Relaxed point defects in SrZn2P2 (P-3m1)

Each is one defect in a periodic cell, named by the atoms that it adds and removes. Nearby atoms may have rearranged, and its site needn't be the most stable one. Unless it was free, the lattice is the bulk crystal's, which may come from another functional.

One Sr vacancy (P24Sr11Zn24), relaxed in r2SCAN:
59
Lattice="8.1599 0 -7.1026 -4.0799 7.0666 -7.1026 0 0 21.3079" pbc="T T T"
Zn 4.08 4.703 -9.742
P 2.031 5.892 -9.042
Sr 2.04 3.533 -7.103
Sr 6.153 3.454 -7.104
P -0.007 4.731 -5.156
P 6.122 1.172 -5.096
P 4.081 4.701 -5.134
Zn -2.077 5.915 -4.49
Zn 2.034 5.891 -4.47
Zn 4.086 2.33 -4.448
Zn -0.019 4.693 -2.655
Zn 1.998 1.159 -2.613
Zn 6.113 1.181 -2.64
Zn 4.075 4.708 -2.633
P -0.004 2.351 -2.007
P 2.032 5.883 -1.968
P 4.059 2.359 -1.946
P -2.038 5.879 -1.94
Sr 3.995 0.011 -0.002
Sr 1.988 3.465 0.002
P -0.014 4.695 1.946
P 4.073 4.704 1.94
P 2.034 1.179 2.007
P 6.111 1.181 1.968
Zn -0.004 2.31 2.613
Zn -2.039 5.883 2.633
Zn 2.033 5.885 2.64
Zn 4.054 2.363 2.655
Zn 0.026 4.703 4.448
Zn 2.047 1.182 4.463
Zn 6.119 1.184 4.47
Zn 4.084 4.757 4.49
P -2.031 5.885 5.134
P 2.046 5.887 5.096
P 0.007 2.362 5.163
P 4.094 2.372 5.156
Sr 0 0 7.105
Sr 4.08 0 7.103
Sr -2.04 3.533 7.103
Sr 2.092 3.601 7.101
Sr 0.085 7.055 7.104
P 6.118 1.187 9.042
P 0.021 4.707 9.049
P 2.048 1.184 9.071
P 4.084 4.716 9.109
Zn 0.005 2.359 9.735
Zn -2.033 5.885 9.742
Zn 2.082 5.908 9.715
Zn 4.099 2.374 9.757
Zn 2.046 1.175 11.573
Zn 6.157 1.151 11.592
Zn -0.006 4.737 11.55
P -0.001 2.365 12.237
P -2.042 5.895 12.198
P 4.087 2.336 12.259
Sr 0 0 14.203
Sr -2.073 3.613 14.207
P 2.049 1.175 16.145
Zn 0 2.363 16.845
